Relaxed structures from a DFT study of P on Al's site at the 1/2⟨110⟩ edge dislocation in Al (Fm-3m)

They can include metastable forms and reference structures, such as a clean host or a free molecule. Learned potentials proposed many of the starting structures, and made any amorphous part.

The defect in the dipole's cell (Al743P), relaxed in PBEsol with the first 496 atoms held:
744
Lattice="44.2214 0 0 0.0733 27.8419 2.4589 0 0 9.8355" pbc="T T T"
Al 5.705 1.381 0.748
Al 17.616 1.38 0.744
Al 8.663 1.494 0.717
Al 11.652 1.538 0.703
Al 14.649 1.497 0.713
Al 23.516 1.069 0.798
Al 2.763 1.239 0.775
Al 20.571 1.227 0.774
Al 29.549 7.71 0.784
Al 32.38 7.662 0.786
Al 35.214 7.672 0.785
Al 38.047 7.735 0.78
Al 26.724 7.805 0.781
Al 40.875 7.838 0.775
Al 23.913 7.932 0.781
Al 43.688 7.966 0.775
Al 2.254 8.104 0.787
Al 21.132 8.079 0.795
Al 18.395 8.247 0.841
Al 4.997 8.258 0.827
Al 7.69 8.405 0.917
Al 15.707 8.394 0.939
Al 10.361 8.413 1.019
Al 13.035 8.398 1.031
Al 7.086 3.719 1.524
Al 16.238 3.718 1.517
Al 10.112 3.793 1.476
Al 13.195 3.79 1.47
Al 27.994 3.139 1.628
Al 25.085 3.265 1.61
Al 42.499 3.298 1.605
Al 1.188 3.435 1.587
Al 22.164 3.411 1.589
Al 4.118 3.578 1.564
Al 19.221 3.568 1.561
Al 30.992 10.008 1.591
Al 33.796 9.988 1.591
Al 36.602 10.023 1.591
Al 28.193 10.083 1.593
Al 39.405 10.11 1.591
Al 25.406 10.202 1.598
Al 42.198 10.234 1.595
Al 0.751 10.38 1.605
Al 22.637 10.352 1.61
Al 3.505 10.539 1.625
Al 19.889 10.521 1.634
Al 22.864 17.443 1.628
Al 3.306 17.599 1.646
Al 20.097 17.596 1.641
Al 6.101 17.719 1.649
Al 17.312 17.719 1.646
Al 8.904 17.8 1.65
Al 11.71 17.828 1.65
Al 14.514 17.8 1.649
Al 6.241 10.697 1.658
Al 17.155 10.689 1.668
Al 8.977 10.79 1.696
Al 11.7 10.8 1.716
Al 14.421 10.78 1.704
Al 11.655 6.036 2.095
Al 8.524 6.027 2.199
Al 14.783 6.018 2.173
Al 5.454 5.922 2.335
Al 17.883 5.912 2.322
Al 32.364 5.342 2.441
Al 29.497 5.393 2.436
Al 38.097 5.42 2.431
Al 26.625 5.492 2.425
Al 40.967 5.527 2.42
Al 23.745 5.62 2.411
Al 43.842 5.652 2.407
Al 2.512 5.784 2.388
Al 20.845 5.761 2.386
Al 26.855 12.482 2.41
Al 24.095 12.63 2.425
Al 43.51 12.657 2.426
Al 2.047 12.819 2.445
Al 21.346 12.799 2.448
Al 22.008 26.727 2.445
Al 4.394 26.88 2.424
Al 19.069 26.879 2.423
Al 7.321 27.003 2.404
Al 16.133 27.007 2.401
Al 4.802 12.976 2.467
Al 18.598 12.964 2.473
Al 7.563 13.094 2.491
Al 10.326 13.146 2.512
Al 13.083 13.143 2.515
Al 15.841 13.085 2.497
Al 21.592 19.866 2.459
Al 4.633 19.992 2.464
Al 18.784 19.995 2.46
Al 7.463 20.091 2.46
Al 10.297 20.148 2.455
Al 13.13 20.15 2.454
Al 15.961 20.096 2.456
Al 22.045 1.147 3.245
Al 1.297 1.166 3.244
Al 4.233 1.311 3.221
Al 19.095 1.305 3.219
Al 7.181 1.444 3.191
Al 16.135 1.446 3.186
Al 10.153 1.526 3.166
Al 13.155 1.528 3.164
Al 30.964 7.679 3.245
Al 33.797 7.66 3.245
Al 36.631 7.697 3.241
Al 28.135 7.753 3.241
Al 39.463 7.782 3.236
Al 25.316 7.866 3.239
Al 42.284 7.9 3.233
Al 0.865 8.034 3.237
Al 22.517 8.003 3.244
Al 25.527 14.91 3.235
Al 24.986 0.992 3.268
Al 3.632 8.179 3.261
Al 19.757 8.16 3.271
Al 6.349 8.34 3.325
Al 17.047 8.333 3.343
Al 0.611 15.098 3.266
Al 22.78 15.08 3.26
Al 20.027 15.244 3.281
Al 3.373 15.255 3.282
Al 6.145 15.385 3.292
Al 17.263 15.379 3.293
Al 8.927 15.467 3.3
Al 11.709 15.494 3.305
Al 14.488 15.464 3.302
Al 23.22 22.108 3.301
Al 3.112 22.243 3.283
Al 20.329 22.245 3.282
Al 5.983 22.359 3.272
Al 8.851 22.444 3.263
Al 14.583 22.448 3.261
Al 17.453 22.364 3.269
Al 11.717 22.477 3.258
Al 9.027 8.428 3.433
Al 11.697 8.394 3.499
Al 14.37 8.41 3.452
Al 11.652 3.796 3.923
Al 2.65 3.506 4.036
Al 20.697 3.488 4.035
Al 17.735 3.647 4
Al 5.596 3.651 4.005
Al 8.59 3.769 3.958
Al 14.726 3.768 3.95
Al 32.394 9.991 4.05
Al 35.199 9.999 4.049
Al 38.005 10.061 4.05
Al 26.541 3.199 4.078
Al 23.627 3.337 4.059
Al 43.952 3.366 4.055
Al 29.592 10.04 4.051
Al 26.798 10.138 4.054
Al 40.803 10.168 4.051
Al 24.019 10.274 4.062
Al 43.587 10.305 4.057
Al 21.261 10.434 4.079
Al 2.13 10.458 4.072
Al 4.874 10.62 4.099
Al 18.521 10.609 4.109
Al 15.787 10.747 4.146
Al 7.609 10.757 4.136
Al 24.239 17.359 4.075
Al 1.915 17.529 4.102
Al 21.483 17.522 4.095
Al 4.702 17.663 4.107
Al 18.706 17.662 4.103
Al 7.502 17.765 4.108
Al 10.307 17.821 4.109
Al 13.113 17.821 4.108
Al 15.914 17.766 4.107
Al 21.895 24.46 4.102
Al 4.472 24.598 4.084
Al 18.979 24.6 4.082
Al 7.372 24.71 4.068
Al 16.072 24.715 4.065
Al 10.271 24.779 4.057
Al 13.17 24.782 4.056
Al 10.341 10.801 4.169
Al 13.059 10.794 4.173
Al 10.096 6.039 4.586
Al 13.213 6.032 4.57
Al 6.968 5.985 4.738
Al 16.353 5.978 4.715
Al 19.376 5.836 4.822
Al 3.973 5.853 4.828
Al 11.724 27.094 4.846
Al 28.062 5.438 4.89
Al 30.931 5.361 4.898
Al 39.532 5.47 4.885
Al 25.187 5.554 4.878
Al 42.403 5.588 4.873
Al 1.063 5.718 4.858
Al 22.299 5.689 4.859
Al 28.239 12.423 4.863
Al 25.473 12.552 4.875
Al 42.129 12.58 4.878
Al 0.669 12.738 4.894
Al 22.72 12.714 4.894
Al 3.424 12.899 4.914
Al 19.973 12.884 4.919
Al 6.181 13.042 4.938
Al 17.221 13.032 4.944
Al 22.986 19.793 4.912
Al 3.223 19.931 4.925
Al 20.191 19.933 4.919
Al 6.047 20.046 4.921
Al 17.374 20.05 4.917
Al 8.88 20.126 4.916
Al 14.546 20.129 4.914
Al 11.713 20.156 4.913
Al 23.481 26.648 4.915
Al 2.931 26.811 4.892
Al 20.538 26.804 4.893
Al 5.857 26.946 4.872
Al 17.601 26.947 4.871
Al 8.787 27.05 4.854
Al 14.664 27.054 4.852
Al 8.945 13.128 4.961
Al 14.462 13.121 4.967
Al 11.705 13.151 4.976
Al 8.663 1.494 5.635
Al 11.652 1.538 5.621
Al 14.649 1.497 5.631
Al 23.516 1.069 5.716
Al 2.763 1.239 5.692
Al 20.571 1.227 5.692
Al 5.705 1.381 5.666
Al 17.616 1.38 5.662
Al 29.549 7.71 5.702
Al 32.38 7.662 5.704
Al 35.214 7.672 5.702
Al 38.047 7.735 5.698
Al 26.724 7.805 5.698
Al 40.875 7.838 5.693
Al 23.913 7.932 5.698
Al 43.688 7.966 5.693
Al 2.254 8.104 5.704
Al 21.132 8.079 5.712
Al 4.997 8.258 5.745
Al 24.154 14.994 5.707
Al 1.99 15.178 5.734
Al 21.405 15.164 5.73
Al 4.758 15.325 5.746
Al 18.647 15.317 5.747
Al 21.772 22.178 5.749
Al 4.548 22.304 5.736
Al 18.89 22.308 5.734
Al 7.418 22.407 5.726
Al 16.018 22.412 5.723
Al 10.284 22.468 5.719
Al 13.15 22.47 5.718
Al 18.395 8.247 5.759
Al 7.69 8.405 5.835
Al 7.536 15.433 5.756
Al 15.876 15.428 5.757
Al 10.318 15.488 5.762
Al 13.099 15.486 5.763
Al 10.361 8.413 5.937
Al 13.035 8.397 5.948
Al 15.707 8.394 5.856
Al 7.086 3.719 6.442
Al 16.238 3.718 6.435
Al 10.112 3.792 6.393
Al 13.195 3.789 6.388
Al 27.994 3.139 6.546
Al 25.085 3.265 6.528
Al 42.499 3.298 6.522
Al 1.188 3.435 6.505
Al 22.164 3.411 6.507
Al 4.118 3.578 6.481
Al 19.221 3.568 6.479
Al 30.992 10.008 6.509
Al 33.796 9.988 6.508
Al 36.602 10.023 6.508
Al 28.193 10.083 6.511
Al 39.405 10.11 6.509
Al 25.406 10.202 6.516
Al 42.198 10.234 6.512
Al 0.751 10.38 6.522
Al 22.637 10.352 6.528
Al 3.505 10.539 6.543
Al 22.864 17.443 6.545
Al 20.435 24.532 6.55
Al 5.922 24.658 6.534
Al 17.525 24.662 6.532
Al 8.822 24.752 6.52
Al 11.72 24.79 6.514
Al 14.621 24.756 6.518
Al 19.889 10.521 6.552
Al 6.241 10.697 6.576
Al 17.155 10.689 6.586
Al 8.977 10.79 6.614
Al 11.7 10.8 6.634
Al 14.421 10.78 6.622
Al 3.306 17.599 6.564
Al 20.097 17.596 6.559
Al 6.101 17.719 6.567
Al 17.312 17.719 6.564
Al 8.904 17.8 6.567
Al 11.71 17.828 6.567
Al 14.514 17.8 6.566
Al 23.359 24.385 6.572
Al 3.02 24.534 6.551
Al 11.655 6.036 7.013
Al 8.525 6.027 7.116
Al 14.782 6.018 7.09
Al 17.883 5.912 7.24
Al 38.097 5.42 7.349
Al 26.625 5.492 7.343
Al 40.967 5.527 7.338
Al 23.745 5.62 7.328
Al 43.842 5.652 7.325
Al 2.512 5.784 7.306
Al 20.845 5.761 7.304
Al 5.454 5.922 7.253
Al 26.855 12.481 7.327
Al 24.095 12.63 7.343
Al 43.51 12.657 7.344
Al 4.394 26.88 7.342
Al 19.069 26.879 7.341
Al 7.321 27.003 7.321
Al 16.133 27.007 7.319
Al 10.255 27.081 7.307
Al 13.195 27.084 7.307
Al 32.364 5.342 7.358
Al 29.497 5.393 7.354
Al 2.047 12.819 7.362
Al 21.346 12.799 7.365
Al 4.802 12.976 7.385
Al 18.598 12.964 7.391
Al 7.563 13.094 7.408
Al 10.326 13.146 7.43
Al 13.083 13.143 7.433
Al 15.841 13.085 7.415
Al 21.592 19.866 7.376
Al 4.633 19.992 7.382
Al 18.784 19.995 7.377
Al 7.463 20.091 7.377
Al 10.297 20.148 7.373
Al 13.13 20.15 7.372
Al 15.961 20.096 7.374
Al 22.008 26.727 7.363
Al 4.233 1.311 8.139
Al 19.095 1.305 8.136
Al 7.181 1.444 8.108
Al 16.135 1.446 8.104
Al 10.153 1.526 8.083
Al 13.154 1.528 8.081
Al 24.986 0.992 8.185
Al 22.045 1.147 8.163
Al 1.297 1.166 8.161
Al 30.964 7.68 8.162
Al 33.797 7.66 8.162
Al 36.631 7.697 8.159
Al 28.135 7.753 8.158
Al 39.463 7.782 8.153
Al 25.316 7.866 8.156
Al 42.284 7.9 8.15
Al 0.865 8.034 8.155
Al 22.518 8.003 8.161
Al 3.632 8.179 8.178
Al 19.757 8.159 8.188
Al 6.349 8.34 8.242
Al 25.527 14.91 8.153
Al 0.611 15.098 8.184
Al 22.78 15.08 8.178
Al 20.027 15.244 8.198
Al 3.373 15.255 8.199
Al 6.145 15.385 8.21
Al 17.263 15.379 8.211
Al 8.927 15.467 8.218
Al 11.709 15.494 8.223
Al 14.488 15.464 8.22
Al 23.22 22.108 8.219
Al 3.112 22.243 8.201
Al 20.329 22.245 8.2
Al 5.983 22.359 8.19
Al 8.851 22.444 8.18
Al 14.583 22.448 8.178
Al 17.453 22.364 8.187
Al 11.717 22.477 8.176
Al 17.047 8.334 8.26
Al 9.026 8.428 8.35
Al 11.697 8.394 8.416
Al 14.37 8.41 8.369
Al 11.652 3.796 8.841
Al 17.735 3.647 8.917
Al 5.597 3.651 8.922
Al 8.59 3.769 8.875
Al 14.726 3.768 8.867
Al 26.541 3.199 8.996
Al 23.627 3.337 8.976
Al 43.952 3.366 8.972
Al 2.649 3.506 8.953
Al 20.697 3.488 8.953
Al 29.592 10.04 8.968
Al 32.394 9.991 8.967
Al 35.199 9.999 8.967
Al 26.798 10.138 8.971
Al 38.005 10.061 8.967
Al 40.803 10.168 8.969
Al 24.019 10.274 8.979
Al 43.587 10.305 8.975
Al 21.261 10.434 8.996
Al 2.13 10.458 8.99
Al 4.874 10.62 9.017
Al 18.522 10.609 9.026
Al 24.239 17.359 8.993
Al 1.915 17.529 9.019
Al 21.483 17.522 9.012
Al 4.702 17.663 9.024
Al 18.706 17.662 9.021
Al 7.502 17.765 9.025
Al 10.307 17.821 9.026
Al 13.113 17.821 9.025
Al 15.914 17.766 9.024
Al 21.895 24.46 9.019
Al 4.472 24.598 9.001
Al 18.979 24.6 8.999
Al 7.372 24.71 8.985
Al 16.072 24.715 8.983
Al 10.271 24.779 8.975
Al 13.17 24.782 8.974
Al 15.787 10.747 9.063
Al 7.609 10.757 9.053
Al 10.341 10.801 9.086
Al 13.059 10.794 9.09
Al 10.095 6.039 9.503
Al 13.213 6.032 9.488
Al 16.352 5.978 9.631
Al 19.376 5.836 9.739
Al 3.973 5.853 9.745
Al 6.968 5.985 9.654
Al 28.062 5.438 9.807
Al 30.931 5.361 9.815
Al 39.532 5.47 9.802
Al 25.187 5.554 9.795
Al 42.403 5.588 9.79
Al 1.063 5.718 9.775
Al 22.299 5.689 9.777
Al 28.239 12.423 9.78
Al 25.473 12.552 9.792
Al 42.129 12.58 9.795
Al 0.669 12.738 9.811
Al 22.72 12.714 9.812
Al 3.424 12.899 9.832
Al 19.973 12.884 9.837
Al 22.986 19.793 9.829
Al 3.223 19.932 9.842
Al 20.191 19.933 9.836
Al 6.047 20.046 9.838
Al 17.374 20.05 9.834
Al 8.88 20.126 9.833
Al 14.546 20.129 9.831
Al 11.713 20.156 9.83
Al 23.481 26.648 9.833
Al 2.931 26.811 9.81
Al 20.538 26.804 9.81
Al 5.857 26.946 9.79
Al 17.601 26.948 9.788
Al 8.787 27.05 9.771
Al 11.724 27.094 9.764
Al 14.664 27.054 9.77
Al 6.181 13.042 9.855
Al 17.221 13.032 9.861
Al 8.945 13.128 9.878
Al 14.462 13.122 9.884
Al 11.705 13.151 9.893
Al 24.154 14.994 10.624
Al 21.405 15.164 10.648
Al 7.418 22.407 10.643
Al 16.018 22.412 10.64
Al 10.284 22.468 10.636
Al 13.15 22.47 10.635
Al 1.99 15.178 10.651
Al 4.758 15.325 10.664
Al 18.647 15.317 10.664
Al 7.536 15.433 10.673
Al 15.876 15.428 10.674
Al 10.318 15.488 10.68
Al 13.099 15.486 10.681
Al 21.772 22.178 10.667
Al 4.548 22.304 10.654
Al 18.89 22.308 10.651
Al 17.525 24.662 11.449
Al 8.822 24.751 11.437
Al 11.72 24.79 11.431
Al 14.621 24.756 11.435
Al 23.359 24.385 11.489
Al 3.02 24.534 11.468
Al 20.435 24.532 11.468
Al 5.922 24.658 11.452
Al 10.255 27.081 12.225
Al 13.195 27.084 12.224
Al 32.328 0.717 0.835
Al 35.259 0.703 0.831
Al 29.382 0.807 0.835
Al 38.186 0.81 0.817
Al 26.45 0.926 0.818
Al 41.122 0.952 0.806
Al 44.052 1.095 0.793
Al 33.82 17.044 1.546
Al 33.799 3.019 1.633
Al 30.902 3.05 1.633
Al 36.691 3.063 1.626
Al 39.589 3.166 1.615
Al 31.088 17.02 1.553
Al 28.351 17.114 1.579
Al 36.522 17.051 1.569
Al 39.265 17.13 1.598
Al 25.614 17.275 1.606
Al 42 17.294 1.623
Al 0.533 17.454 1.638
Al 29.812 19.403 2.333
Al 32.486 19.401 2.258
Al 35.156 19.578 2.309
Al 35.23 5.35 2.436
Al 32.407 12.323 2.398
Al 35.188 12.332 2.399
Al 29.627 12.377 2.401
Al 37.969 12.393 2.406
Al 40.745 12.508 2.415
Al 37.826 19.401 2.368
Al 27.116 19.552 2.408
Al 40.515 19.571 2.437
Al 24.375 19.713 2.445
Al 1.467 26.741 2.442
Al 43.257 19.73 2.461
Al 1.822 19.866 2.466
Al 33.859 26.229 2.502
Al 30.846 26.328 2.519
Al 36.841 26.286 2.486
Al 27.892 26.43 2.492
Al 39.814 26.447 2.477
Al 24.948 26.575 2.469
Al 42.758 26.597 2.457
P 35.392 22.084 2.938
Al 31.043 14.682 3.2
Al 33.802 14.662 3.194
Al 36.562 14.692 3.211
Al 28.28 14.767 3.216
Al 39.321 14.79 3.231
Al 42.079 14.933 3.249
Al 30.863 0.747 3.289
Al 33.799 0.697 3.285
Al 36.717 0.747 3.277
Al 27.918 0.861 3.288
Al 39.65 0.874 3.267
Al 42.587 1.024 3.26
Al 26.121 21.961 3.335
Al 41.567 21.979 3.318
Al 0.244 22.116 3.296
Al 29.107 21.827 3.417
Al 38.649 21.812 3.418
Al 32.158 21.743 3.619
Al 29.716 17.049 4.022
Al 32.451 17.006 4
Al 35.168 17.01 4.003
Al 37.896 17.073 4.047
Al 32.353 3.023 4.09
Al 35.245 3.035 4.084
Al 29.451 3.089 4.089
Al 38.138 3.108 4.077
Al 41.041 3.23 4.067
Al 26.982 17.191 4.052
Al 40.634 17.21 4.073
Al 43.376 17.374 4.092
Al 36.922 23.945 4.134
Al 27.764 24.161 4.149
Al 39.949 24.182 4.144
Al 24.817 24.311 4.124
Al 42.875 24.328 4.113
Al 1.571 24.469 4.1
Al 33.864 23.885 4.164
Al 30.726 24.049 4.203
Al 33.796 19.395 4.705
Al 31.127 19.357 4.76
Al 36.472 19.413 4.752
Al 28.46 19.471 4.834
Al 33.798 5.337 4.896
Al 36.663 5.378 4.892
Al 31.017 12.343 4.86
Al 33.799 12.322 4.857
Al 36.578 12.356 4.862
Al 39.358 12.445 4.87
Al 39.161 19.478 4.877
Al 25.748 19.633 4.89
Al 41.882 19.651 4.911
Al 0.425 19.799 4.924
Al 35.354 26.208 4.939
Al 38.318 26.353 4.928
Al 26.421 26.499 4.938
Al 41.288 26.524 4.924
Al 44.224 26.669 4.908
Al 32.37 26.249 4.953
Al 29.367 26.372 4.965
Al 32.332 0.719 5.748
Al 35.26 0.73 5.73
Al 29.387 0.802 5.748
Al 38.183 0.812 5.732
Al 26.45 0.925 5.737
Al 41.121 0.951 5.723
Al 44.053 1.095 5.711
Al 29.662 14.715 5.667
Al 32.426 14.663 5.655
Al 35.182 14.676 5.661
Al 37.938 14.736 5.681
Al 26.904 14.835 5.685
Al 40.701 14.855 5.699
Al 43.455 15.015 5.717
Al 1.681 22.18 5.748
Al 27.597 21.892 5.825
Al 40.117 21.902 5.812
Al 24.661 22.033 5.772
Al 43.021 22.048 5.762
Al 37.054 21.771 5.943
Al 30.606 21.775 5.964
Al 33.792 21.739 6.08
Al 30.903 3.05 6.549
Al 36.692 3.064 6.542
Al 39.589 3.166 6.53
Al 31.084 17.008 6.472
Al 33.812 17.011 6.458
Al 36.527 17.047 6.477
Al 28.349 17.111 6.498
Al 39.266 17.125 6.521
Al 25.614 17.276 6.524
Al 42.003 17.293 6.543
Al 33.799 3.019 6.551
Al 0.534 17.454 6.557
Al 32.255 24.002 6.637
Al 35.396 23.953 6.646
Al 29.235 24.102 6.639
Al 38.459 24.102 6.592
Al 26.285 24.236 6.594
Al 41.42 24.26 6.586
Al 0.115 24.4 6.563
Al 32.475 19.367 7.179
Al 35.147 19.42 7.18
Al 32.407 12.325 7.316
Al 35.188 12.33 7.319
Al 29.627 12.376 7.321
Al 37.969 12.394 7.324
Al 40.745 12.507 7.332
Al 29.802 19.397 7.257
Al 37.814 19.408 7.289
Al 27.113 19.554 7.327
Al 35.231 5.347 7.354
Al 40.513 19.571 7.353
Al 24.375 19.714 7.364
Al 43.257 19.729 7.38
Al 1.82 19.867 7.385
Al 33.856 26.24 7.397
Al 30.862 26.315 7.423
Al 36.845 26.295 7.386
Al 27.892 26.432 7.413
Al 39.808 26.446 7.387
Al 24.947 26.574 7.385
Al 42.757 26.598 7.376
Al 1.467 26.741 7.36
Al 31.044 14.681 8.121
Al 33.803 14.662 8.113
Al 36.56 14.696 8.127
Al 28.281 14.769 8.135
Al 39.321 14.787 8.15
Al 33.793 0.708 8.212
Al 30.855 0.757 8.212
Al 36.724 0.759 8.201
Al 27.919 0.859 8.203
Al 39.654 0.879 8.189
Al 42.586 1.022 8.177
Al 42.079 14.934 8.167
Al 41.57 21.982 8.238
Al 0.241 22.116 8.214
Al 29.105 21.83 8.347
Al 38.62 21.834 8.289
Al 26.122 21.963 8.251
Al 32.174 21.763 8.441
Al 35.401 21.777 8.544
Al 32.452 17.005 8.924
Al 35.167 17.025 8.921
Al 29.718 17.053 8.944
Al 32.351 3.027 9.012
Al 35.244 3.029 9.009
Al 29.447 3.093 9.007
Al 38.139 3.111 8.998
Al 41.044 3.231 8.985
Al 37.895 17.067 8.961
Al 26.982 17.191 8.97
Al 40.631 17.213 8.993
Al 43.374 17.375 9.009
Al 24.818 24.311 9.041
Al 42.879 24.33 9.034
Al 1.57 24.469 9.017
Al 33.78 23.995 9.094
Al 36.966 24.027 9.067
Al 30.752 24.052 9.102
Al 27.76 24.163 9.074
Al 39.935 24.181 9.051
Al 33.819 19.425 9.633
Al 31.148 19.377 9.666
Al 36.473 19.391 9.706
Al 33.798 5.337 9.816
Al 36.662 5.376 9.811
Al 31.018 12.345 9.778
Al 33.798 12.32 9.776
Al 36.577 12.357 9.78
Al 39.358 12.444 9.788
Al 28.468 19.471 9.755
Al 39.154 19.496 9.777
Al 25.752 19.635 9.808
Al 41.877 19.654 9.827
Al 0.422 19.801 9.842
Al 35.353 26.307 9.817
Al 41.287 26.521 9.84
Al 44.225 26.669 9.827
Al 32.347 26.287 9.885
Al 29.372 26.368 9.878
Al 38.332 26.379 9.856
Al 26.421 26.499 9.857
Al 29.663 14.719 10.586
Al 32.427 14.671 10.575
Al 35.179 14.679 10.577
Al 37.939 14.738 10.6
Al 26.904 14.836 10.602
Al 40.701 14.856 10.617
Al 43.455 15.015 10.635
Al 27.595 21.892 10.747
Al 40.119 21.905 10.715
Al 24.66 22.033 10.689
Al 43.023 22.05 10.684
Al 1.681 22.18 10.665
Al 37.141 21.789 10.846
Al 30.632 21.784 10.865
Al 33.624 21.812 10.936
Al 35.386 24.083 11.392
Al 29.246 24.098 11.545
Al 38.467 24.114 11.532
Al 26.282 24.237 11.514
Al 41.413 24.256 11.501
Al 0.117 24.402 11.484
Al 32.225 24.048 11.596
